Relaxed structures from a DFT study of interstitial C near the interface of SiO2 on the polar faces of 4H-SiC

They can include metastable forms and reference structures, such as a clean host or a free molecule. Learned potentials proposed many of the starting structures, and made any amorphous part.

A periodic cell (C92H8O63Si120), relaxed in r2SCAN:
283
Lattice="11.0972 0 0 -0.4268 11.089 0 -0.8096 0.6209 25.9901" pbc="T T T"
C 4.053 4.608 0.476
C 4.924 1.613 0.624
C 3.16 7.599 0.6
C 10.843 0.086 0.745
C 7.954 1.009 0.721
C 1.879 2.357 0.74
C 7.033 3.852 0.738
C 0.957 5.272 0.69
C 6.152 6.836 0.67
C 8.266 9 0.682
C 2.309 10.535 0.733
C 10.005 3.021 0.766
C 9.172 6.037 0.793
C 0.167 8.263 0.775
C 5.294 9.791 0.759
Si 2.734 5.823 1.125
Si 3.618 2.873 1.214
Si 5.742 5.093 1.246
Si 6.589 2.144 1.328
Si 7.845 7.293 1.329
Si 4.868 8.057 1.301
Si 1.88 8.792 1.309
Si 7.023 10.292 1.254
Si 4.025 11.021 1.334
Si 1.452 0.637 1.36
Si 0.595 3.552 1.361
Si 8.731 4.286 1.368
Si -0.236 6.557 1.409
Si 9.971 9.475 1.358
Si 9.624 1.336 1.48
C 3.613 2.871 3.147
C 5.737 5.066 3.137
C 2.72 5.805 3.067
C 1.461 0.646 3.243
C 6.588 2.118 3.22
C 0.604 3.58 3.241
C 8.728 4.326 3.243
C 7.869 7.291 3.213
C 4.862 8.034 3.188
C 1.882 8.781 3.195
C 9.985 9.499 3.24
C 7.019 10.28 3.179
C 4.026 11.016 3.212
C 9.59 1.358 3.318
C -0.232 6.546 3.264
Si 4.428 6.264 3.722
Si 3.178 1.151 3.848
Si 5.306 3.357 3.822
Si 2.326 4.093 3.795
Si 7.433 5.566 3.828
Si 1.487 7.048 3.819
Si 6.585 8.537 3.815
Si 3.58 9.29 3.81
Si 6.159 0.398 3.851
Si 0.199 1.869 3.907
Si 8.29 2.605 3.879
Si 10.437 4.819 3.874
Si 9.577 7.782 3.869
Si 0.601 10.008 3.86
Si 8.708 10.723 3.892
C 4.418 6.209 5.577
C 5.315 3.351 5.731
C 2.324 4.087 5.711
C 7.442 5.572 5.725
C 1.489 7.056 5.724
C 6.562 8.513 5.733
C 3.573 9.284 5.695
C 6.157 0.388 5.752
C 3.186 1.142 5.762
C 0.187 1.874 5.784
C 8.29 2.611 5.763
C 10.438 4.833 5.757
C 9.585 7.794 5.751
C 0.596 10.023 5.754
C 8.69 10.728 5.779
Si 4.81 7.923 6.116
Si 5.73 5.088 6.33
Si 2.746 5.804 6.342
Si 1.475 0.656 6.4
Si 9.566 1.373 6.384
Si 6.58 2.113 6.377
Si 3.611 2.873 6.378
Si 0.627 3.605 6.371
Si 8.727 4.342 6.366
Si -0.216 6.565 6.362
Si 7.877 7.298 6.354
Si 1.875 8.795 6.371
Si 9.99 9.522 6.395
Si 6.976 10.243 6.416
Si 4.039 10.979 6.4
C 4.388 7.903 7.849
C 8.745 4.353 8.249
C 5.755 5.153 8.23
C -0.175 6.58 8.242
C 8.008 7.314 8.223
C 1.48 0.69 8.294
C 9.585 1.402 8.26
C 6.582 2.132 8.267
C 3.624 2.909 8.284
C 0.641 3.624 8.253
C 2.734 5.817 8.254
C 1.767 8.861 8.269
C 9.975 9.562 8.284
C 7.021 10.316 8.319
C 4.036 11.002 8.321
C 5.363 8.206 8.738
Si 7.003 3.865 8.838
Si 9.237 6.096 8.83
Si 7.896 0.947 8.935
Si 1.917 2.419 8.927
Si 10.046 3.108 8.857
Si 4.054 4.65 8.919
Si 1.053 5.332 8.908
Si 2.953 7.592 8.875
Si 0.129 8.328 8.911
Si 8.294 9.062 8.922
Si 2.313 10.54 8.938
Si -0.662 11.28 8.918
Si 4.877 1.669 8.953
Si 6.412 6.784 8.952
Si 5.367 9.941 9.146
C 10.065 3.118 10.723
C 6.998 3.87 10.695
C 9.19 6.134 10.686
C 1.918 2.437 10.838
C 4.056 4.65 10.829
C 1.068 5.366 10.822
C 6.226 6.826 10.839
C 3.184 7.614 10.779
C 0.187 8.321 10.805
C 8.294 9.072 10.828
C 2.336 10.558 10.829
C -0.659 11.298 10.816
C 7.899 0.959 10.852
C 4.883 1.694 10.888
C 5.337 9.913 10.992
Si 8.746 4.375 11.121
Si 1.48 0.706 11.432
Si 5.79 5.107 11.423
Si -0.24 6.582 11.416
Si 7.921 7.32 11.434
Si 4.924 8.11 11.412
Si 1.897 8.834 11.432
Si 10.017 9.57 11.425
Si 9.603 1.456 11.477
Si 6.616 2.192 11.474
Si 3.608 2.943 11.513
Si 0.617 3.648 11.468
Si 2.779 5.884 11.451
Si 7.055 10.335 11.523
Si 4.015 11.067 11.56
C 8.748 4.363 12.847
C 1.486 0.713 13.292
C 5.828 5.102 13.3
C -0.269 6.56 13.32
C 7.925 7.297 13.325
C 1.889 8.826 13.306
C 10.031 9.589 13.298
C 6.628 2.203 13.411
C 0.577 3.656 13.423
C 2.797 5.895 13.36
C 4.931 8.083 13.404
C 7.052 10.316 13.396
C 9.597 1.482 13.459
C 3.59 2.958 13.479
C 4.013 11.026 13.463
Si 7.65 5.463 13.829
Si 8.366 2.906 13.91
Si 10.208 4.82 13.872
Si 4.567 6.333 13.935
Si 1.437 7.103 13.911
Si 9.618 7.843 13.886
Si 0.635 10.078 13.91
Si 6.178 0.457 14.004
Si 3.164 1.192 14.008
Si 0.234 1.908 14.018
Si 5.355 3.44 13.992
Si 6.675 8.553 13.993
Si 3.569 9.242 14.048
Si 8.753 10.809 13.985
Si 2.258 4.233 14.05
C 8.734 4.432 15.174
H 1.283 7.175 15.358
O 9.562 7.975 15.519
O 6.057 0.457 15.618
O 2.948 1.097 15.64
O 5.511 3.646 15.626
O 4.788 6.187 15.571
O 7.005 8.586 15.629
O 0.694 10.247 15.557
O 8.768 10.547 15.617
O 0.421 1.691 15.682
O 1.999 4.52 15.666
O 3.333 8.959 15.665
Si 8.502 9.032 16.169
Si 1.529 0.584 16.255
H 8.717 4.474 16.26
Si 5.181 4.94 16.544
H 10.393 1.769 17.111
Si 2.394 5.158 17.112
O 2.436 6.774 17.122
Si 3.082 8.267 17.126
Si 6.223 0.765 17.177
O 7.442 1.811 17.331
O 3.873 4.595 17.431
O 6.269 5.305 17.678
O 8.757 8.976 17.738
O 4.882 1.461 17.78
O 4.547 8.194 17.794
O 1.637 0.441 17.855
O 6.092 10.422 17.891
O 10.009 1.545 17.971
O 2.099 9.135 18.078
O 1.486 4.592 18.327
Si 8.6 2.17 18.4
O 8.717 3.79 18.536
O 8.942 6.495 18.715
Si 5.576 9.083 18.651
Si 8.383 7.999 18.965
Si 1.47 10.342 18.957
O 6.771 8.079 19.071
Si 4.546 2.231 19.17
O 2.981 2.613 19.282
Si 5.874 5.058 19.273
O 5.477 3.502 19.433
Si 8.693 5.092 19.502
Si 1.868 3.713 19.65
H 4.825 5.954 19.748
O 0.055 10.014 19.656
O 8.146 1.459 19.784
O 4.831 9.573 19.983
O 0.513 3.008 20.193
O 7.22 5.246 20.156
O 2.486 10.687 20.193
O 4.949 1.184 20.327
O 9.036 8.593 20.304
O 9.794 4.884 20.66
Si 4.042 10.779 20.687
Si 10.085 9.7 20.829
O 2.424 4.662 20.871
Si 8.662 1.173 21.283
Si -0.525 3.611 21.297
O 9.255 11 21.316
O 9.51 2.487 21.729
O 1.032 6.703 21.741
O -0.238 9.034 22.087
O 7.347 0.927 22.215
Si 1.641 5.257 22.166
O 4.512 10.661 22.233
O 0.406 4.221 22.497
Si 0.173 7.633 22.751
Si 5.62 11.516 23.069
O 9.942 6.787 23.185
O 2.526 5.526 23.494
O 5.225 1.567 23.831
O 1.121 7.896 24.044
O 8.813 4.434 24.079
O 4.074 3.681 24.187
O 3.926 8.154 24.244
O 2.615 1.557 24.343
O 9.764 2.011 24.3
O 5.078 5.964 24.29
O 6.669 8.229 24.251
O 2.379 10.091 24.31
O 8.701 10.353 24.316
O 6.153 10.637 24.302
O -0.009 11.213 24.313
Si 9.568 5.854 24.446
Si 3.67 5.16 24.583
Si 4.061 2.19 24.731
Si 2.432 8.537 24.744
Si 5.316 7.491 24.793
Si 7.308 9.649 24.819
Si 1.491 11.294 24.881
Si 9.626 11.603 24.87
Si 8.792 3.096 25.029
O 7.448 2.102 25.312
O -0.118 5.63 25.256
O 8.527 6.737 25.333
H 0.988 2.99 25.634
H 6.269 4.443 25.635
H -0.673 8.838 25.67
H 4.457 10.426 25.657

A periodic cell (C92H8O63Si120), relaxed in r2SCAN:
283
Lattice="11.0972 0 0 -0.4268 11.089 0 -0.8096 0.6209 25.9901" pbc="T T T"
C 4.074 4.633 0.47
C 4.944 1.646 0.611
C 3.181 7.624 0.589
C 10.864 0.108 0.742
C 7.977 1.041 0.701
C 1.899 2.381 0.742
C 7.058 3.882 0.729
C 0.981 5.296 0.692
C 6.174 6.862 0.657
C 8.29 9.025 0.67
C 5.315 9.821 0.741
C 2.328 10.561 0.725
C 10.03 3.048 0.763
C 9.198 6.061 0.782
C 0.186 8.284 0.767
Si 2.757 5.849 1.123
Si 3.638 2.902 1.212
Si 5.763 5.12 1.236
Si 7.048 10.328 1.223
Si 6.611 2.175 1.315
Si 7.873 7.314 1.308
Si 4.891 8.086 1.282
Si 1.897 8.815 1.296
Si 4.047 11.055 1.313
Si 1.472 0.659 1.36
Si 0.619 3.577 1.366
Si 8.755 4.313 1.364
Si -0.212 6.581 1.41
Si 9.994 9.497 1.355
Si 9.647 1.363 1.473
C 3.632 2.903 3.145
C 5.758 5.093 3.127
C 2.746 5.835 3.069
C 7.053 10.326 3.139
C 1.481 0.666 3.244
C 6.61 2.152 3.208
C 0.63 3.607 3.247
C 8.751 4.354 3.24
C 7.902 7.308 3.185
C 4.892 8.072 3.174
C 1.9 8.802 3.181
C 10.011 9.52 3.241
C 4.05 11.059 3.184
C 9.616 1.388 3.311
C -0.206 6.57 3.268
Si 4.453 6.291 3.709
Si 6.646 8.583 3.746
Si 6.184 0.431 3.827
Si 3.196 1.184 3.84
Si 5.325 3.385 3.819
Si 2.35 4.127 3.81
Si 7.452 5.591 3.821
Si 1.514 7.072 3.83
Si 3.59 9.341 3.763
Si 0.223 1.895 3.91
Si 8.312 2.632 3.873
Si 10.459 4.843 3.88
Si 9.599 7.801 3.871
Si 0.629 10.024 3.87
Si 8.74 10.753 3.88
C 4.46 6.259 5.573
C 6.648 8.578 5.632
C 3.581 9.363 5.629
C 6.181 0.419 5.729
C 5.327 3.38 5.73
C 2.351 4.135 5.729
C 7.453 5.596 5.721
C 1.513 7.077 5.738
C 3.197 1.177 5.752
C 0.211 1.896 5.787
C 8.307 2.634 5.758
C 10.454 4.852 5.762
C 9.596 7.805 5.76
C 0.635 10.022 5.771
C 8.73 10.756 5.767
Si 4.897 8.049 5.891
Si 5.742 5.115 6.335
Si 7.87 7.325 6.342
Si 1.492 0.664 6.403
Si 9.588 1.396 6.381
Si 6.595 2.139 6.369
Si 3.619 2.901 6.382
Si 0.65 3.63 6.38
Si 8.738 4.364 6.366
Si 2.788 5.865 6.39
Si -0.2 6.581 6.373
Si 1.941 8.79 6.402
Si 10.02 9.532 6.396
Si 7.015 10.277 6.376
Si 4.053 11.027 6.371
C 4.352 7.901 7.52
C 8.727 4.364 8.248
C 5.719 5.147 8.244
C 7.863 7.343 8.231
C 1.485 0.674 8.298
C 9.579 1.396 8.258
C 6.579 2.134 8.258
C 3.618 2.888 8.289
C 0.637 3.626 8.263
C 2.747 5.814 8.312
C -0.208 6.587 8.256
C 1.88 8.819 8.311
C 10.001 9.542 8.287
C 7.014 10.287 8.282
C 4.045 11.001 8.292
Si 6.985 3.868 8.841
Si 9.169 6.12 8.833
C 4.915 8.09 8.761
Si 7.879 0.93 8.919
Si 4.878 1.652 8.944
Si 1.909 2.405 8.933
Si 10.035 3.11 8.858
Si 4.026 4.615 8.945
Si 1.047 5.336 8.933
Si 0.184 8.315 8.924
Si 8.292 9.055 8.917
Si 2.327 10.521 8.945
Si -0.662 11.27 8.917
Si 6.237 6.809 8.996
Si 3.132 7.556 8.975
Si 5.352 9.862 9.041
C 10.037 3.097 10.723
C 6.971 3.851 10.699
C 9.149 6.125 10.689
C 7.87 0.924 10.838
C 1.898 2.411 10.846
C 1.029 5.337 10.846
C 0.167 8.3 10.818
C 8.277 9.049 10.82
C 2.318 10.522 10.837
C -0.677 11.277 10.814
C 4.868 1.654 10.882
C 4.026 4.617 10.858
C 6.173 6.813 10.869
C 3.112 7.549 10.915
C 5.305 9.816 10.915
Si 8.72 4.358 11.121
Si 1.463 0.677 11.435
Si 5.759 5.081 11.44
Si -0.272 6.564 11.424
Si 7.882 7.303 11.441
Si 9.997 9.549 11.425
Si 9.578 1.429 11.469
Si 6.594 2.165 11.467
Si 3.589 2.906 11.523
Si 0.589 3.621 11.477
Si 2.732 5.84 11.511
Si 4.858 8.056 11.494
Si 1.864 8.796 11.476
Si 7.019 10.29 11.493
Si 4.002 11.013 11.53
C 8.723 4.344 12.848
C 1.461 0.683 13.296
C 5.802 5.075 13.316
C -0.3 6.538 13.33
C 7.895 7.276 13.333
C 1.852 8.806 13.35
C 10 9.566 13.298
C 6.606 2.177 13.406
C 0.551 3.628 13.435
C 2.766 5.85 13.417
C 4.903 8.056 13.448
C 7.015 10.286 13.374
C 4.001 10.988 13.445
C 9.572 1.457 13.453
C 3.569 2.92 13.491
Si 7.625 5.439 13.836
Si 8.343 2.882 13.905
Si 10.182 4.795 13.878
Si 1.404 7.074 13.941
Si 9.588 7.822 13.891
Si 0.599 10.054 13.93
Si 6.155 0.431 13.997
Si 3.146 1.153 13.999
Si 0.211 1.88 14.02
Si 5.333 3.409 14
Si 4.538 6.298 13.967
Si 6.648 8.53 14.006
Si 8.719 10.786 13.969
Si 2.232 4.19 14.084
Si 3.538 9.219 14.073
C 8.709 4.404 15.175
H 1.228 7.14 15.388
O 9.536 7.963 15.523
O 6.043 0.436 15.613
O 2.94 1.042 15.631
O 5.493 3.613 15.635
O 4.783 6.16 15.597
O 6.983 8.575 15.64
O 0.645 10.229 15.577
O 8.729 10.536 15.604
O 0.413 1.674 15.684
O 1.975 4.461 15.704
O 3.31 8.947 15.691
Si 8.481 9.024 16.171
Si 1.514 0.561 16.259
H 8.691 4.442 16.261
Si 5.173 4.905 16.56
H 10.39 1.764 17.099
Si 2.385 5.126 17.132
O 2.429 6.744 17.129
Si 3.067 8.241 17.145
Si 6.212 0.751 17.172
O 7.438 1.79 17.326
O 3.866 4.565 17.451
O 6.266 5.272 17.688
O 8.746 8.979 17.74
O 4.877 1.46 17.774
O 4.533 8.171 17.81
O 1.645 0.427 17.859
O 6.069 10.409 17.895
O 10.009 1.544 17.962
O 2.082 9.106 18.097
Si 8.598 2.164 18.39
O 1.48 4.574 18.355
O 8.714 3.785 18.524
O 8.94 6.493 18.714
Si 5.565 9.065 18.657
Si 8.379 7.996 18.965
Si 1.467 10.329 18.963
O 6.767 8.068 19.071
Si 4.548 2.215 19.174
O 2.983 2.593 19.302
Si 5.878 5.038 19.285
O 5.479 3.483 19.453
Si 8.697 5.085 19.494
Si 1.872 3.693 19.672
O 0.045 10.019 19.651
O 8.149 1.461 19.779
H 4.832 5.938 19.759
O 4.83 9.547 19.998
O 0.52 2.986 20.22
O 7.228 5.232 20.16
O 2.485 10.669 20.2
O 4.958 1.158 20.318
O 9.031 8.593 20.305
O 9.806 4.878 20.645
Si 4.042 10.76 20.692
Si 10.08 9.704 20.825
O 2.432 4.647 20.888
Si 8.661 1.178 21.278
Si -0.525 3.611 21.305
O 9.251 11.003 21.315
O 9.503 2.493 21.735
O 1.052 6.711 21.733
O -0.228 9.045 22.078
O 7.344 0.933 22.206
Si 1.645 5.261 22.171
O 4.514 10.658 22.24
O 0.402 4.237 22.504
Si 0.196 7.648 22.74
Si 5.623 11.522 23.064
O 9.968 6.803 23.179
O 2.529 5.537 23.499
O 5.231 1.577 23.824
O 1.147 7.92 24.029
O 8.841 4.458 24.072
O 4.103 3.707 24.174
O 3.949 8.186 24.232
O 6.693 8.249 24.239
O 2.626 1.589 24.338
O 9.793 2.038 24.303
O 5.09 5.991 24.277
O 2.398 10.12 24.303
O 8.72 10.383 24.305
O 6.17 10.656 24.301
O 0.009 11.233 24.305
Si 9.598 5.875 24.441
Si 3.686 5.182 24.577
Si 4.076 2.218 24.721
Si 2.454 8.564 24.732
Si 5.335 7.516 24.779
Si 7.332 9.671 24.808
Si 1.508 11.322 24.873
Si 9.647 11.627 24.866
Si 8.818 3.124 25.023
O 7.467 2.142 25.297
O -0.09 5.654 25.257
O 8.558 6.76 25.325
H 1.005 3.013 25.637
H 6.296 4.476 25.626
H 4.472 10.452 25.639
H -0.661 8.854 25.663

A periodic cell (C92H8O63Si120), relaxed in r2SCAN:
283
Lattice="11.0972 0 0 -0.4268 11.089 0 -0.8096 0.6209 25.9901" pbc="T T T"
C 4.055 4.619 0.49
C 4.923 1.618 0.63
C 3.163 7.606 0.605
C 10.841 0.094 0.744
C 7.953 1.023 0.721
C 1.878 2.366 0.74
C 0.963 5.284 0.71
C 6.154 6.842 0.676
C 8.266 9.009 0.684
C 2.308 10.542 0.736
C 10.006 3.034 0.768
C 7.025 3.87 0.762
C 9.174 6.047 0.798
C 0.168 8.269 0.774
C 5.295 9.798 0.763
Si 3.618 2.884 1.215
Si 2.746 5.835 1.152
Si 6.587 2.156 1.333
Si 5.733 5.112 1.278
Si 7.846 7.303 1.335
Si 4.873 8.062 1.304
Si 1.88 8.797 1.31
Si 7.024 10.303 1.254
Si 4.024 11.024 1.341
Si 1.45 0.644 1.357
Si 0.598 3.562 1.367
Si 8.729 4.298 1.376
Si -0.236 6.567 1.415
Si 9.973 9.481 1.358
Si 9.625 1.348 1.478
C 3.613 2.885 3.142
C 2.743 5.824 3.108
C 1.457 0.653 3.238
C 6.585 2.132 3.222
C 0.612 3.592 3.247
C 8.728 4.337 3.25
C 5.724 5.092 3.18
C 7.868 7.301 3.219
C 4.877 8.043 3.182
C 1.885 8.781 3.194
C 9.991 9.504 3.241
C 7.025 10.294 3.177
C 4.022 11.013 3.223
C 9.593 1.372 3.313
C -0.233 6.553 3.269
Si 6.163 0.411 3.846
Si 3.171 1.17 3.827
Si 5.302 3.37 3.828
Si 2.333 4.109 3.809
Si 7.432 5.577 3.843
Si 4.443 6.319 3.808
Si 1.485 7.05 3.828
Si 6.582 8.551 3.821
Si 3.592 9.26 3.808
Si 0.2 1.88 3.907
Si 8.29 2.614 3.879
Si 10.438 4.826 3.877
Si 9.574 7.788 3.874
Si 0.611 10.01 3.858
Si 8.719 10.735 3.884
C 3.172 1.17 5.734
C 5.307 3.37 5.732
C 2.339 4.109 5.727
C 7.439 5.581 5.738
C 4.451 6.318 5.715
C 1.479 7.048 5.723
C 6.583 8.545 5.722
C 3.586 9.225 5.677
C 6.146 0.397 5.75
C 0.189 1.886 5.784
C 8.286 2.615 5.762
C 10.438 4.833 5.757
C 9.58 7.795 5.759
C 0.618 10.018 5.757
C 8.717 10.743 5.764
Si 3.982 10.944 6.243
Si 1.473 0.662 6.388
Si 9.567 1.382 6.385
Si 6.569 2.133 6.372
Si 3.618 2.886 6.385
Si 0.636 3.615 6.377
Si 8.726 4.349 6.365
Si 5.729 5.098 6.36
Si 2.757 5.833 6.37
Si -0.224 6.562 6.361
Si 7.862 7.314 6.36
Si 4.885 8.036 6.372
Si 1.893 8.767 6.36
Si 10.006 9.522 6.388
Si 7.009 10.254 6.388
C 3.909 10.6 8.043
C 8.76 4.373 8.245
C 5.742 5.098 8.25
C -0.213 6.573 8.24
C 7.876 7.32 8.238
C 1.474 0.688 8.283
C 9.563 1.389 8.262
C 6.64 2.204 8.253
C 3.595 2.968 8.294
C 0.646 3.626 8.26
C 2.747 5.867 8.271
C 4.924 7.987 8.271
C 1.877 8.751 8.256
C 10.023 9.532 8.276
C 7.046 10.251 8.264
C 5.066 0.383 8.818
Si 7.046 3.906 8.847
Si 9.176 6.118 8.832
Si 7.843 0.905 8.925
Si 1.918 2.417 8.941
Si 10.041 3.103 8.855
Si 4.02 4.677 8.923
Si 1.053 5.35 8.911
Si 6.184 6.804 8.897
Si 3.206 7.572 8.913
Si 0.187 8.283 8.897
Si 8.312 9.036 8.895
Si 5.347 9.741 8.926
Si 2.242 10.468 8.87
Si -0.675 11.272 8.907
Si 4.966 2.064 9.144
C 10.053 3.104 10.72
C 7.003 3.872 10.706
C 9.175 6.132 10.684
C 7.864 0.932 10.841
C 4.039 4.647 10.843
C 1.055 5.355 10.826
C 6.179 6.833 10.8
C 3.196 7.583 10.826
C 0.203 8.309 10.791
C 8.304 9.054 10.797
C 2.344 10.549 10.765
C -0.663 11.287 10.801
C 1.919 2.432 10.85
C 5.31 9.759 10.85
C 4.892 1.77 11.017
Si 8.749 4.373 11.127
Si 1.482 0.692 11.409
Si 5.781 5.11 11.416
Si -0.248 6.578 11.409
Si 7.891 7.311 11.401
Si 1.91 8.821 11.414
Si 10.018 9.554 11.402
Si 7.016 10.279 11.448
Si 9.586 1.433 11.461
Si 6.641 2.203 11.523
Si 0.604 3.637 11.47
Si 2.761 5.871 11.472
Si 4.906 8.056 11.488
Si 4.042 11.027 11.473
Si 3.583 2.967 11.584
C 8.748 4.353 12.853
C 1.487 0.692 13.27
C 5.821 5.093 13.301
C -0.277 6.553 13.312
C 7.908 7.286 13.301
C 1.886 8.821 13.292
C 10.022 9.573 13.274
C 7.025 10.289 13.343
C 9.592 1.465 13.444
C 6.645 2.198 13.445
C 0.568 3.643 13.425
C 2.781 5.879 13.382
C 4.921 8.06 13.432
C 4.025 11.002 13.404
C 3.574 2.957 13.526
Si 7.646 5.455 13.825
Si 8.377 2.898 13.925
Si 10.206 4.815 13.875
Si 1.425 7.101 13.909
Si 9.602 7.832 13.864
Si 0.623 10.062 13.893
Si 8.734 10.79 13.944
Si 6.176 0.437 13.985
Si 3.168 1.163 13.983
Si 0.233 1.887 14.001
Si 5.357 3.432 14.009
Si 4.553 6.312 13.952
Si 6.665 8.538 13.982
Si 3.562 9.234 14.042
Si 2.237 4.223 14.081
C 8.741 4.434 15.179
H 1.262 7.192 15.355
O 9.545 7.965 15.497
O 0.669 10.225 15.542
O 6.041 0.422 15.601
O 2.962 1.026 15.613
O 5.522 3.644 15.64
O 4.779 6.175 15.584
O 6.992 8.575 15.617
O 8.738 10.534 15.579
O 0.437 1.674 15.663
O 1.959 4.514 15.691
O 3.32 8.96 15.66
Si 8.49 9.023 16.149
Si 1.531 0.554 16.236
H 8.726 4.481 16.264
Si 5.174 4.933 16.559
H 10.396 1.77 17.099
Si 2.381 5.154 17.127
O 2.43 6.769 17.12
Si 3.075 8.262 17.121
Si 6.214 0.752 17.158
O 7.442 1.791 17.311
O 3.861 4.581 17.433
O 6.257 5.308 17.692
O 8.751 8.97 17.718
O 1.64 0.429 17.838
O 4.88 1.463 17.759
O 4.541 8.188 17.786
O 6.08 10.416 17.887
O 10.008 1.544 17.956
O 2.093 9.127 18.075
Si 8.594 2.16 18.384
O 1.484 4.596 18.354
O 8.705 3.782 18.524
Si 5.57 9.074 18.646
O 8.936 6.487 18.705
Si 8.381 7.994 18.949
Si 1.468 10.339 18.95
O 6.769 8.073 19.06
Si 4.548 2.222 19.158
O 2.984 2.604 19.283
Si 5.873 5.05 19.287
O 5.479 3.491 19.43
Si 8.693 5.083 19.492
O 0.052 10.02 19.648
Si 1.873 3.703 19.665
O 8.146 1.451 19.771
H 4.823 5.939 19.772
O 4.828 9.555 19.983
O 0.52 2.992 20.205
O 7.225 5.236 20.161
O 2.487 10.683 20.184
O 4.959 1.167 20.304
O 9.038 8.59 20.286
O 9.802 4.875 20.642
Si 4.042 10.769 20.679
Si 10.083 9.698 20.819
O 2.43 4.646 20.891
Si 8.656 1.169 21.273
Si -0.527 3.604 21.296
O 9.247 10.994 21.31
O 9.503 2.483 21.722
O 1.039 6.697 21.744
O -0.237 9.03 22.074
O 7.34 0.927 22.206
Si 1.64 5.25 22.178
O 4.508 10.663 22.228
O 0.398 4.22 22.501
Si 0.181 7.635 22.748
Si 5.616 11.518 23.064
O 9.951 6.792 23.191
O 2.519 5.519 23.51
O 5.218 1.569 23.827
O 1.129 7.907 24.039
O 8.826 4.446 24.083
O 4.082 3.688 24.204
O 2.614 1.566 24.347
O 9.76 2.018 24.302
O 5.077 5.971 24.293
O 3.93 8.163 24.25
O 6.67 8.234 24.256
O 2.382 10.099 24.316
O 8.701 10.36 24.316
O 6.154 10.643 24.299
O -0.009 11.222 24.314
Si 9.579 5.865 24.456
Si 3.671 5.167 24.596
Si 4.063 2.194 24.737
Si 2.436 8.543 24.748
Si 5.318 7.495 24.799
Si 7.308 9.656 24.821
Si 1.492 11.302 24.883
Si 9.625 11.611 24.87
Si 8.792 3.108 25.031
O 7.441 2.124 25.312
O -0.104 5.652 25.27
O 8.531 6.744 25.338
H 0.986 3.001 25.635
H 6.249 4.479 25.657
H -0.673 8.84 25.669
H 4.455 10.434 25.66
